Relaxed structures: R-3m MoB2(10-11) on R-3m CuInO2(01-12)

3 cells of MoB2(10-11) on 3 of CuInO2(01-12), with [1-10-1] along [20-2-1]; the film is strained by +0.0% and −4.9% in the plane and +1.3% along its normal. The learned potential PET-MAD placed the film on the substrate, for up to three pairs of terminations. DFT then relaxed up to 6 Å on each side of the interface, with the rest of the substrate held and the rest of the film rigid, and the same atoms of each slab alone.

The interface (60 B, 27 Cu, 27 In, 30 Mo and 54 O atoms), relaxed in r2SCAN+rVV10:
198
Lattice="3.2993 6.0915 0 -6.5986 6.0915 0 0 0 50.4" pbc="T T F"
O 0 0.641 6.801
O -3.299 6.732 6.801
O 0 6.732 6.801
In -1.65 1.771 7.402
Cu -3.299 5.005 7.397
Cu 0.001 5.005 7.397
In -4.949 7.862 7.402
In -1.65 7.862 7.402
Cu -3.299 11.096 7.397
O -3.299 3.211 7.824
O 0.001 3.211 7.824
O -3.299 9.302 7.824
O -1.65 1.596 9.549
O -4.949 7.688 9.549
O -1.65 7.688 9.549
In 0 2.924 10.012
In -3.3 9.015 10.012
In 0 9.015 10.012
Cu -4.947 5.954 10.112
Cu -1.647 5.954 10.112
Cu 1.652 5.954 10.112
O -1.65 4.205 10.607
O 1.649 4.205 10.607
O -1.65 10.296 10.607
O 0 2.47 12.16
O -3.299 8.562 12.16
O 0 8.562 12.16
Cu 0 0.731 12.732
In -1.65 3.776 12.732
In 1.65 3.776 12.732
Cu -3.299 6.822 12.732
Cu 0 6.822 12.732
In -1.65 9.868 12.732
O -3.299 5.083 13.305
O 0 5.083 13.305
O -3.299 11.174 13.305
O -1.65 3.364 14.874
O 1.65 3.364 14.874
O -1.65 9.455 14.874
Cu -1.65 1.624 15.446
In -3.299 4.67 15.446
In 0 4.67 15.446
Cu -4.949 7.715 15.446
Cu -1.65 7.716 15.446
In -3.299 10.761 15.446
O -4.949 5.976 16.019
O -1.65 5.976 16.019
O 1.65 5.976 16.019
O -3.299 4.257 17.588
O 0 4.257 17.588
O -3.299 10.348 17.588
Cu 0 2.518 18.16
In -4.949 5.563 18.16
In -1.65 5.563 18.16
In 1.65 5.563 18.16
Cu -3.299 8.609 18.16
Cu 0 8.609 18.16
O 0 0.778 18.733
O -3.299 6.87 18.733
O 0 6.87 18.733
O -4.949 5.15 20.302
O -1.65 5.151 20.302
O 1.65 5.151 20.302
In 0 0.365 20.874
Cu -1.65 3.411 20.874
Cu 1.65 3.411 20.874
In -3.299 6.457 20.874
In 0 6.457 20.874
Cu -1.65 9.502 20.874
O -1.65 1.672 21.447
O -4.949 7.763 21.447
O -1.65 7.763 21.447
O -3.299 6.044 23.016
O 0 6.044 23.016
O -3.299 12.135 23.016
Cu -3.299 4.304 23.588
Cu 0 4.304 23.588
In -4.949 7.35 23.588
In -1.65 7.35 23.588
In 1.65 7.35 23.588
Cu -3.299 10.396 23.588
O 0 2.565 24.161
O -3.299 8.656 24.161
O 0 8.656 24.161
O -4.914 6.923 25.733
O -1.65 6.936 25.721
O 1.67 6.96 25.703
Cu 1.676 5.218 26.218
In 0.031 2.162 26.287
Cu -1.668 5.197 26.312
In -3.27 8.312 26.262
In 0.01 8.258 26.298
Cu -4.885 5.21 26.425
O 1.669 3.516 26.85
O -1.633 3.473 26.939
O -1.603 9.551 26.997
O 0.084 7.708 28.347
O -3.362 7.819 28.314
O 0.099 1.687 28.358
In -1.6 2.829 29.018
In 1.694 3.194 28.991
Cu -3.619 6.17 28.966
Cu -6.28 6.1 29.203
In -1.631 8.776 29.16
O 0.011 4.536 29.442
O -3.07 10.347 29.587
O -3.306 4.586 29.832
Cu -0.324 6.376 29.848
B -3.841 4.206 31.156
B -1.671 2.243 31.317
B -6.076 6.284 31.347
Mo -0.256 3.838 31.354
Mo -2.455 5.867 31.404
Mo -4.673 7.851 31.461
Mo -2.755 10.158 31.822
Mo 1.683 6.108 31.887
Mo -0.539 8.111 31.852
B -4.595 5.636 32.035
B -0.199 1.639 32.072
B -2.412 3.656 32.128
B 1.718 3.861 32.325
B -2.673 7.917 32.347
B -0.479 5.894 32.35
B 0.564 4.797 33.269
B -1.626 6.851 33.3
B -3.84 8.86 33.259
B -0.774 0.968 33.719
B -2.974 3.003 33.737
B -5.171 5.016 33.693
Mo 0.629 2.593 33.99
Mo -1.578 4.628 33.992
Mo -3.769 6.641 33.994
Mo 2.566 4.819 34.349
Mo 0.37 6.846 34.358
Mo -1.842 8.885 34.364
B -1.536 2.384 34.689
B -3.738 4.413 34.685
B -5.935 6.438 34.678
B 0.417 4.635 35.042
B -1.784 6.666 35.047
B -3.986 8.693 35.038
B 1.467 3.567 35.924
B -0.73 5.601 35.93
B -2.936 7.628 35.925
B 1.212 7.848 36.326
B -0.987 9.878 36.326
B -3.187 11.909 36.326
Mo -0.693 3.375 36.617
Mo -2.892 5.405 36.617
Mo -5.092 7.436 36.617
Mo 1.258 5.611 37.004
Mo -0.942 7.641 37.004
Mo -3.142 9.671 37.004
B -0.647 1.137 37.292
B -2.847 3.167 37.292
B -5.047 5.198 37.292
B 1.298 3.382 37.681
B -0.902 5.413 37.681
B -3.101 7.443 37.681
B 0.157 4.353 38.554
B -2.042 6.384 38.554
B -4.242 8.414 38.554
B 2.1 6.596 38.934
B -0.099 8.626 38.934
B -2.298 10.657 38.934
Mo 0.198 2.13 39.246
Mo -2.001 4.16 39.246
Mo -4.201 6.191 39.246
Mo 2.148 4.365 39.587
Mo -0.052 6.395 39.587
Mo -2.251 8.425 39.587
B -1.965 1.923 39.879
B -4.164 3.954 39.879
B -6.364 5.984 39.879
B -0.005 4.18 40.306
B -2.205 6.211 40.306
B -4.404 8.241 40.306
B 1.053 3.118 41.191
B -1.146 5.148 41.191
B -3.346 7.178 41.191
B 0.783 7.375 41.613
B -1.416 9.406 41.613
B -3.616 11.436 41.613
Mo -1.088 2.942 41.835
Mo -3.287 4.972 41.835
Mo -5.487 7.003 41.835
Mo 0.836 5.143 42.148
B 2.268 6.798 42.145
Mo -1.363 7.173 42.148
B 0.068 8.829 42.145
Mo -3.563 9.204 42.148
B -2.131 10.859 42.145
B 0.92 2.976 43.14
B -1.279 5.006 43.14
B -3.479 7.037 43.14
B -0.231 3.932 43.663
B -2.431 5.962 43.663
B -4.631 7.993 43.663

The strained slab of R-3m MoB2(10-11) alone (60 B and 30 Mo atoms), relaxed in r2SCAN+rVV10:
90
Lattice="3.2993 6.0915 0 -6.5986 6.0915 0 0 0 25.6" pbc="T T F"
B -1.607 2.215 6.624
B -3.807 4.246 6.624
B -6.006 6.276 6.624
Mo -0.195 3.839 6.752
Mo -2.395 5.87 6.752
Mo -4.594 7.9 6.752
Mo 1.764 6.126 7.134
Mo -0.435 8.156 7.134
Mo -2.635 10.187 7.134
B -0.114 1.652 7.249
B -2.313 3.683 7.249
B -4.513 5.713 7.249
B 1.817 3.894 7.587
B -0.382 5.924 7.587
B -2.582 7.955 7.587
B 0.634 4.821 8.53
B -1.565 6.851 8.53
B -3.765 8.882 8.53
B -0.707 0.988 8.979
B -2.907 3.018 8.979
B -5.106 5.049 8.979
Mo 0.688 2.616 9.241
Mo -1.512 4.646 9.241
Mo -3.711 6.677 9.241
Mo 0.43 6.877 9.63
Mo -1.769 8.907 9.63
Mo -3.969 10.938 9.63
B -1.476 2.4 9.948
B -3.675 4.431 9.948
B -5.875 6.461 9.948
B 0.479 4.659 10.3
B -1.72 6.689 10.3
B -3.92 8.72 10.3
B 1.523 3.583 11.181
B -0.676 5.613 11.181
B -2.876 7.644 11.181
B 1.273 7.868 11.589
B -0.926 9.898 11.589
B -3.126 11.928 11.589
Mo -0.632 3.394 11.879
Mo -2.831 5.425 11.879
Mo -5.031 7.455 11.879
Mo 1.319 5.63 12.266
Mo -0.881 7.661 12.266
Mo -3.08 9.691 12.266
B -0.586 1.157 12.554
B -2.786 3.187 12.554
B -4.985 5.218 12.554
B 1.359 3.402 12.943
B -0.841 5.433 12.943
B -3.04 7.463 12.943
B 0.218 4.373 13.816
B -1.981 6.404 13.816
B -4.181 8.434 13.816
B 2.162 6.616 14.196
B -0.038 8.646 14.196
B -2.237 10.677 14.196
Mo 0.259 2.15 14.509
Mo -1.94 4.18 14.509
Mo -4.14 6.21 14.509
Mo 2.209 4.384 14.849
Mo 0.009 6.415 14.849
Mo -2.19 8.445 14.849
B -1.903 1.943 15.141
B -4.103 3.973 15.141
B -6.303 6.004 15.141
B 0.056 4.2 15.568
B -2.144 6.23 15.568
B -4.343 8.261 15.568
B 1.115 3.137 16.453
B -1.085 5.168 16.453
B -3.285 7.198 16.453
B 0.844 7.395 16.875
B -1.355 9.426 16.875
B -3.555 11.456 16.875
Mo -1.026 2.962 17.098
Mo -3.226 4.992 17.098
Mo -5.425 7.022 17.098
Mo 0.897 5.162 17.411
B 2.329 6.818 17.407
Mo -1.302 7.193 17.411
B 0.13 8.848 17.407
Mo -3.502 9.223 17.411
B -2.07 10.879 17.407
B 0.981 2.995 18.402
B -1.218 5.026 18.402
B -3.418 7.056 18.402
B -0.17 3.951 18.925
B -2.37 5.982 18.925
B -4.569 8.012 18.925

The interface (60 B, 27 Cu, 27 In, 30 Mo and 54 O atoms), relaxed in r2SCAN+rVV10:
198
Lattice="3.2993 6.0915 0 -6.5986 6.0915 0 0 0 50.4" pbc="T T F"
O 0 0.641 7.052
O -3.299 6.732 7.052
O 0 6.732 7.052
Cu -3.299 5.005 7.648
Cu 0.001 5.005 7.648
Cu -3.299 11.096 7.648
In -1.65 1.771 7.653
In -4.949 7.862 7.653
In -1.65 7.862 7.653
O -3.299 3.211 8.075
O 0.001 3.211 8.075
O -3.299 9.302 8.075
O -1.65 1.596 9.8
O -4.949 7.688 9.8
O -1.65 7.688 9.8
In 0 2.924 10.264
In -3.3 9.015 10.264
In 0 9.015 10.264
Cu -4.947 5.954 10.364
Cu -1.647 5.954 10.364
Cu 1.652 5.954 10.364
O -1.65 4.205 10.858
O 1.649 4.205 10.858
O -1.65 10.296 10.858
O 0 2.47 12.411
O -3.299 8.562 12.411
O 0 8.562 12.411
Cu 0 0.731 12.984
In -1.65 3.776 12.984
In 1.65 3.776 12.984
Cu -3.299 6.822 12.984
Cu 0 6.822 12.984
In -1.65 9.868 12.984
O -3.299 5.083 13.556
O 0 5.083 13.556
O -3.299 11.174 13.556
O -1.65 3.364 15.125
O 1.65 3.364 15.125
O -1.65 9.455 15.125
Cu -1.65 1.624 15.698
In -3.299 4.67 15.698
In 0 4.67 15.698
Cu -4.949 7.715 15.698
Cu -1.65 7.716 15.698
In -3.299 10.761 15.698
O -4.949 5.976 16.27
O -1.65 5.976 16.27
O 1.65 5.976 16.27
O -3.299 4.257 17.839
O 0 4.257 17.839
O -3.299 10.348 17.839
Cu 0 2.518 18.412
In -4.949 5.563 18.412
In -1.65 5.563 18.412
In 1.65 5.563 18.412
Cu -3.299 8.609 18.412
Cu 0 8.609 18.412
O 0 0.778 18.984
O -3.299 6.87 18.984
O 0 6.87 18.984
O -4.949 5.15 20.553
O -1.65 5.151 20.553
O 1.65 5.151 20.553
In 0 0.365 21.125
Cu -1.65 3.411 21.125
Cu 1.65 3.411 21.125
In -3.299 6.457 21.125
In 0 6.457 21.125
Cu -1.65 9.502 21.125
O -1.65 1.672 21.698
O -4.949 7.763 21.698
O -1.65 7.763 21.698
O -3.299 6.044 23.267
O 0 6.044 23.267
O -3.299 12.135 23.267
Cu -3.299 4.304 23.84
Cu 0 4.304 23.84
In -4.949 7.35 23.84
In -1.65 7.35 23.84
In 1.65 7.35 23.84
Cu -3.299 10.396 23.84
O 0 2.565 24.412
O -3.299 8.656 24.412
O 0 8.656 24.412
O -1.634 6.923 25.979
O 1.64 6.946 25.962
O -4.924 6.95 25.98
In 0.005 2.189 26.513
In -0.004 8.324 26.528
Cu -4.941 5.233 26.645
Cu 1.654 5.23 26.588
In -3.261 8.261 26.55
Cu -1.625 5.199 26.67
O -1.622 3.428 27.206
O 1.687 3.504 27.199
O -1.667 9.588 27.222
O 0.098 1.601 28.53
O -0.076 7.676 28.545
O -3.237 7.76 28.636
Cu -0.27 5.982 29.097
Cu -3.194 5.963 29.222
Cu -6.276 6.069 29.34
In -4.923 9.033 29.25
In -1.671 2.569 29.375
In -1.596 8.97 29.421
O -3.191 4.15 29.667
O -0.168 4.328 29.8
O -3.075 10.543 30.176
B -0.637 4.174 31.126
B -2.9 6.258 31.269
B -5.105 8.278 31.325
B -3.135 10.524 31.65
B 1.235 6.481 31.841
B -0.986 8.515 31.829
Mo -2.848 4.063 31.926
Mo -0.663 2 32.026
Mo -5.012 6.126 31.982
Mo 1.289 4.216 32.347
Mo -0.923 6.25 32.293
Mo -3.08 8.281 32.327
B 2.708 5.857 32.546
B 0.478 7.911 32.559
B -1.702 9.954 32.58
B -0.864 4.052 32.921
B -3.058 6.072 32.981
B -5.242 8.116 33.001
B -2.008 4.99 33.831
B 0.18 2.983 33.858
B -4.21 7.033 33.864
B 2.145 5.223 34.23
B -0.06 7.262 34.243
B -2.257 9.293 34.234
Mo 0.229 0.758 34.543
Mo -1.966 2.795 34.532
Mo -4.165 4.823 34.53
Mo -0.018 5.02 34.888
Mo -2.212 7.046 34.892
Mo -4.418 9.085 34.909
B 1.376 6.641 35.206
B -0.827 8.675 35.212
B -3.023 10.705 35.214
B 0.024 2.806 35.598
B -2.168 4.838 35.592
B -4.372 6.865 35.603
B -1.117 3.775 36.475
B -3.317 5.805 36.475
B -5.516 7.835 36.475
B 0.827 6.018 36.862
B -1.372 8.049 36.862
B -3.572 10.079 36.862
Mo -1.078 1.545 37.152
Mo -3.277 3.575 37.152
Mo -5.477 5.606 37.152
Mo 0.873 3.781 37.539
Mo -1.327 5.812 37.539
Mo -3.526 7.842 37.539
B 2.267 5.399 37.827
B 0.068 7.429 37.827
B -2.132 9.46 37.827
B -1.287 3.583 38.216
B -3.486 5.614 38.216
B -5.686 7.644 38.216
B -0.226 2.525 39.086
B -2.426 4.555 39.086
B -4.626 6.586 39.086
B 1.716 4.764 39.482
B -0.483 6.794 39.482
B -2.683 8.825 39.482
Mo -0.193 0.295 39.771
Mo -2.393 2.326 39.771
Mo -4.592 4.356 39.771
Mo -0.437 4.563 40.133
Mo -2.636 6.593 40.133
Mo -4.835 8.624 40.133
B 0.952 6.187 40.441
B -1.248 8.218 40.441
B -3.447 10.248 40.441
B -0.399 2.341 40.818
B -2.598 4.372 40.818
B -4.798 6.402 40.818
B 0.65 1.268 41.677
B -1.55 3.299 41.677
B -3.749 5.329 41.677
B 0.384 5.534 42.203
B -1.815 7.565 42.203
B -4.015 9.595 42.203
Mo 1.825 7.198 42.383
Mo -0.375 9.228 42.383
Mo -2.574 11.259 42.383
Mo 0.407 3.272 42.685
B 1.858 4.942 42.722
Mo -1.792 5.303 42.685
B -0.342 6.973 42.722
Mo -3.992 7.333 42.685
B -2.541 9.003 42.722
B 0.535 1.153 43.396
B -1.665 3.184 43.396
B -3.864 5.214 43.396

The strained slab of R-3m MoB2(10-11) alone (60 B and 30 Mo atoms), relaxed in r2SCAN+rVV10:
90
Lattice="3.2993 6.0915 0 -6.5986 6.0915 0 0 0 25.6" pbc="T T F"
B -0.682 4.175 6.713
B -2.881 6.206 6.713
B -5.081 8.236 6.713
Mo -0.568 2.043 7.411
Mo -2.768 4.074 7.411
Mo -4.967 6.104 7.412
B 1.299 6.478 7.356
B -0.9 8.509 7.356
B -3.1 10.539 7.357
Mo 1.33 4.225 7.721
Mo -0.87 6.256 7.721
Mo -3.069 8.286 7.721
B 2.767 5.884 7.995
B 0.567 7.914 7.995
B -1.632 9.945 7.995
B -0.803 4.056 8.442
B -3.002 6.086 8.442
B -5.202 8.117 8.442
B 0.236 2.973 9.294
B -1.963 5.003 9.294
B -4.163 7.034 9.294
B 2.195 5.232 9.7
B -0.004 7.262 9.7
B -2.204 9.293 9.7
Mo 0.286 0.765 10.009
Mo -1.913 2.795 10.009
Mo -4.113 4.826 10.009
Mo 0.041 5.027 10.356
Mo -2.159 7.057 10.356
Mo -4.358 9.088 10.356
B 1.428 6.649 10.667
B -0.771 8.679 10.667
B -2.971 10.71 10.667
B 0.082 2.808 11.052
B -2.118 4.838 11.052
B -4.317 6.869 11.052
B -1.062 3.777 11.93
B -3.261 5.808 11.93
B -5.461 7.838 11.93
B 0.882 6.021 12.316
B -1.317 8.051 12.316
B -3.517 10.082 12.316
Mo -1.023 1.548 12.607
Mo -3.222 3.578 12.607
Mo -5.422 5.609 12.607
Mo 0.928 3.784 12.994
Mo -1.272 5.814 12.994
Mo -3.471 7.845 12.994
B 2.322 5.402 13.282
B 0.123 7.432 13.282
B -2.077 9.462 13.282
B -1.232 3.586 13.671
B -3.431 5.617 13.671
B -5.631 7.647 13.671
B -0.171 2.527 14.54
B -2.371 4.558 14.54
B -4.571 6.588 14.54
B 1.771 4.767 14.936
B -0.428 6.797 14.936
B -2.628 8.828 14.936
Mo -0.138 0.298 15.225
Mo -2.338 2.329 15.225
Mo -4.537 4.359 15.225
Mo -0.381 4.566 15.588
Mo -2.581 6.596 15.588
Mo -4.78 8.627 15.588
B 1.007 6.19 15.896
B -1.193 8.22 15.896
B -3.392 10.251 15.896
B -0.344 2.344 16.272
B -2.543 4.374 16.272
B -4.743 6.405 16.272
B -1.495 3.301 17.132
B -3.694 5.332 17.132
B -5.894 7.362 17.132
B 0.439 5.537 17.658
B -1.76 7.567 17.658
B -3.96 9.598 17.658
Mo 1.88 7.2 17.838
Mo -0.32 9.231 17.838
Mo -2.519 11.261 17.838
Mo 0.462 3.275 18.139
Mo -1.737 5.305 18.139
Mo -3.937 7.336 18.139
B 1.913 4.945 18.176
B -0.287 6.975 18.176
B -2.486 9.006 18.176
B 0.59 1.156 18.85
B -1.61 3.186 18.85
B -3.809 5.217 18.85

The interface (60 B, 27 Cu, 27 In, 30 Mo and 54 O atoms), relaxed in r2SCAN+rVV10:
198
Lattice="3.2993 6.0915 0 -6.5986 6.0915 0 0 0 50.4" pbc="T T F"
O 0 0.641 7.143
O -3.299 6.732 7.143
O 0 6.732 7.143
In -1.65 1.771 7.743
Cu -3.299 5.005 7.739
Cu 0.001 5.005 7.739
In -4.949 7.862 7.743
In -1.65 7.862 7.743
Cu -3.299 11.096 7.739
O -3.299 3.211 8.166
O 0.001 3.211 8.166
O -3.299 9.302 8.166
O -1.65 1.596 9.891
O -4.949 7.688 9.891
O -1.65 7.688 9.891
In 0 2.924 10.354
In -3.3 9.015 10.354
In 0 9.015 10.354
Cu -4.947 5.954 10.454
Cu -1.647 5.954 10.454
Cu 1.652 5.954 10.454
O -1.65 4.205 10.949
O 1.649 4.205 10.949
O -1.65 10.296 10.949
O 0 2.47 12.502
O -3.299 8.562 12.502
O 0 8.562 12.502
Cu 0 0.731 13.074
In -1.65 3.776 13.074
In 1.65 3.776 13.074
Cu -3.299 6.822 13.074
Cu 0 6.822 13.074
In -1.65 9.868 13.074
O -3.299 5.083 13.647
O 0 5.083 13.647
O -3.299 11.174 13.647
O -1.65 3.364 15.215
O 1.65 3.364 15.215
O -1.65 9.455 15.215
Cu -1.65 1.624 15.788
In -3.299 4.67 15.788
In 0 4.67 15.788
Cu -4.949 7.715 15.788
Cu -1.65 7.716 15.788
In -3.299 10.761 15.788
O -4.949 5.976 16.361
O -1.65 5.976 16.361
O 1.65 5.976 16.361
O -3.299 4.257 17.929
O 0 4.257 17.929
O -3.299 10.348 17.929
Cu 0 2.518 18.502
In -4.949 5.563 18.502
In -1.65 5.563 18.502
In 1.65 5.563 18.502
Cu -3.299 8.609 18.502
Cu 0 8.609 18.502
O 0 0.778 19.075
O -3.299 6.87 19.075
O 0 6.87 19.075
O -4.949 5.15 20.643
O -1.65 5.151 20.643
O 1.65 5.151 20.643
In 0 0.365 21.216
Cu -1.65 3.411 21.216
Cu 1.65 3.411 21.216
In -3.299 6.457 21.216
In 0 6.457 21.216
Cu -1.65 9.502 21.216
O -1.65 1.672 21.789
O -4.949 7.763 21.789
O -1.65 7.763 21.789
O -3.299 6.044 23.357
O 0 6.044 23.357
O -3.299 12.135 23.357
Cu -3.299 4.304 23.93
Cu 0 4.304 23.93
In -4.949 7.35 23.93
In -1.65 7.35 23.93
In 1.65 7.35 23.93
Cu -3.299 10.396 23.93
O 0 2.565 24.503
O -3.299 8.656 24.503
O 0 8.656 24.503
O -4.95 6.899 26.073
O -1.7 6.932 26.057
O 1.698 6.959 26.063
In 0.057 2.262 26.605
Cu -1.736 5.193 26.597
In -0.017 8.224 26.619
Cu 1.766 5.243 26.695
In -3.346 8.285 26.656
Cu -4.97 5.162 26.776
O -1.674 3.463 27.168
O 1.688 3.528 27.296
O -1.667 9.461 27.323
O 0.112 1.758 28.667
O 0.044 7.63 28.651
Cu -6.423 6.03 28.799
O -3.532 7.683 28.768
Cu -3.576 5.887 29.143
In -1.569 2.953 29.267
In -1.737 8.523 29.464
O -3.115 10.479 29.626
In 1.613 2.992 29.701
O -3.323 4.131 29.683
Cu 0.37 6.072 29.686
O -0.064 4.3 29.897
B -2.845 11.146 30.858
B -3.622 3.668 30.979
B 1.584 7.281 30.991
B 2.721 6.24 31.613
B 0.528 8.362 31.695
B -1.654 10.399 31.828
B -5.217 8.547 32.252
B -3.019 6.535 32.368
B -0.86 4.442 32.517
Mo 0.568 6.108 32.535
Mo -1.626 8.175 32.505
Mo -3.839 10.147 32.583
Mo -5.205 6.298 32.841
Mo -0.78 2.199 32.855
Mo -2.977 4.249 32.952
B 0.627 3.838 33.111
B -1.584 5.918 33.076
B -3.793 7.931 33.097
B 2.56 6.103 33.482
B 0.351 8.136 33.503
B -1.838 10.183 33.542
B 1.409 7.073 34.389
B -0.792 9.093 34.42
B -2.975 11.161 34.415
B 0.06 3.228 34.817
B -4.339 7.296 34.795
B -2.133 5.278 34.85
Mo 1.457 4.855 35.074
Mo -0.743 6.892 35.094
Mo -2.953 8.919 35.09
Mo 0.1 1.002 35.452
Mo -2.092 3.023 35.481
Mo -4.295 5.058 35.492
B -0.697 4.648 35.773
B -2.905 6.69 35.772
B -5.098 8.712 35.764
B 1.247 6.899 36.145
B -0.958 8.928 36.153
B -3.158 10.964 36.15
B 2.301 5.84 37.034
B 0.102 7.871 37.034
B -2.098 9.901 37.034
B 0.946 1.992 37.42
B -1.253 4.023 37.42
B -3.453 6.053 37.42
Mo 0.141 5.641 37.711
Mo -2.059 7.672 37.711
Mo -4.258 9.702 37.711
Mo -1.208 1.786 38.098
Mo -3.407 3.816 38.098
Mo -5.607 5.847 38.098
B 0.186 3.404 38.386
B -2.013 5.434 38.386
B -4.213 7.465 38.386
B 2.13 5.652 38.783
B -0.069 7.682 38.783
B -2.269 9.713 38.783
B 0.991 6.622 39.663
B -1.208 8.653 39.663
B -3.408 10.683 39.663
B -0.374 2.765 40.034
B -2.573 4.795 40.034
B -4.773 6.826 40.034
Mo 1.025 4.384 40.321
Mo -1.175 6.415 40.321
Mo -3.374 8.445 40.321
Mo -0.326 0.534 40.714
Mo -2.525 2.565 40.714
Mo -4.725 4.595 40.714
B 1.078 2.173 40.96
B -1.121 4.204 40.96
B -3.321 6.234 40.96
B 0.813 6.43 41.403
B -1.386 8.46 41.403
B -3.586 10.491 41.403
B 1.837 5.33 42.357
B -0.362 7.361 42.357
B -2.562 9.391 42.357
B 0.482 1.495 42.837
B -1.718 3.525 42.837
Mo -0.289 5.149 42.84
B -3.917 5.556 42.837
Mo -2.489 7.179 42.84
Mo -4.688 9.21 42.84
Mo 1.639 7.408 43.188
Mo -0.56 9.439 43.188
Mo -2.76 11.469 43.188
B -0.216 2.962 43.297
B -2.416 4.992 43.297
B -4.615 7.023 43.297

The strained slab of R-3m MoB2(10-11) alone (60 B and 30 Mo atoms), relaxed in r2SCAN+rVV10:
90
Lattice="3.2993 6.0915 0 -6.5986 6.0915 0 0 0 25.6" pbc="T T F"
B 1.643 7.315 6.665
B -0.556 9.346 6.665
B -2.756 11.376 6.665
B 2.674 6.225 7.19
B 0.475 8.255 7.19
B -1.725 10.286 7.19
B -0.864 4.444 8.13
B -3.063 6.474 8.13
B -5.263 8.505 8.13
Mo 0.567 6.105 8.199
Mo -1.633 8.135 8.199
Mo -3.832 10.166 8.199
Mo -0.799 2.216 8.462
Mo -2.998 4.247 8.462
Mo -5.198 6.277 8.462
B 0.624 3.873 8.698
B -1.576 5.903 8.698
B -3.776 7.934 8.698
B 2.56 6.108 9.12
B 0.36 8.138 9.12
B -1.839 10.169 9.12
B 1.408 7.067 10.017
B -0.791 9.098 10.017
B -2.991 11.128 10.017
B 0.061 3.229 10.475
B -2.139 5.259 10.475
B -4.338 7.29 10.475
Mo 1.45 4.848 10.725
Mo -0.75 6.878 10.725
Mo -2.949 8.909 10.725
Mo 0.1 0.987 11.095
Mo -2.099 3.017 11.095
Mo -4.299 5.048 11.095
B -0.704 4.643 11.405
B -2.904 6.674 11.405
B -5.103 8.704 11.405
B 1.241 6.891 11.775
B -0.958 8.922 11.775
B -3.158 10.952 11.775
B 2.3 5.832 12.659
B 0.101 7.862 12.659
B -2.099 9.893 12.659
B 0.945 1.984 13.046
B -1.254 4.014 13.046
B -3.454 6.045 13.046
Mo 0.14 5.633 13.337
Mo -2.059 7.663 13.337
Mo -4.259 9.694 13.337
Mo -1.209 1.777 13.724
Mo -3.408 3.808 13.724
Mo -5.608 5.838 13.724
B 0.185 3.395 14.012
B -2.014 5.426 14.012
B -4.213 7.456 14.012
B 2.129 5.643 14.409
B -0.07 7.674 14.409
B -2.27 9.704 14.409
B 0.99 6.614 15.289
B -1.209 8.644 15.289
B -3.409 10.675 15.289
B -0.375 2.756 15.66
B -2.574 4.787 15.66
B -4.774 6.817 15.66
Mo 1.024 4.376 15.947
Mo -1.175 6.406 15.947
Mo -3.375 8.437 15.947
Mo -0.327 0.526 16.34
Mo -2.526 2.556 16.34
Mo -4.726 4.587 16.34
B 1.077 2.165 16.586
B -1.122 4.195 16.586
B -3.322 6.226 16.586
B 0.812 6.421 17.029
B -1.387 8.452 17.029
B -3.587 10.482 17.029
B 1.836 5.322 17.983
B -0.363 7.352 17.983
B -2.563 9.383 17.983
B 0.481 1.487 18.463
B -1.719 3.517 18.463
Mo -0.29 5.14 18.465
B -3.918 5.548 18.463
Mo -2.49 7.171 18.465
Mo -4.689 9.201 18.465
Mo 1.638 7.4 18.814
Mo -0.561 9.431 18.814
Mo -2.761 11.461 18.814
B -0.217 2.954 18.923
B -2.417 4.984 18.923
B -4.616 7.014 18.923
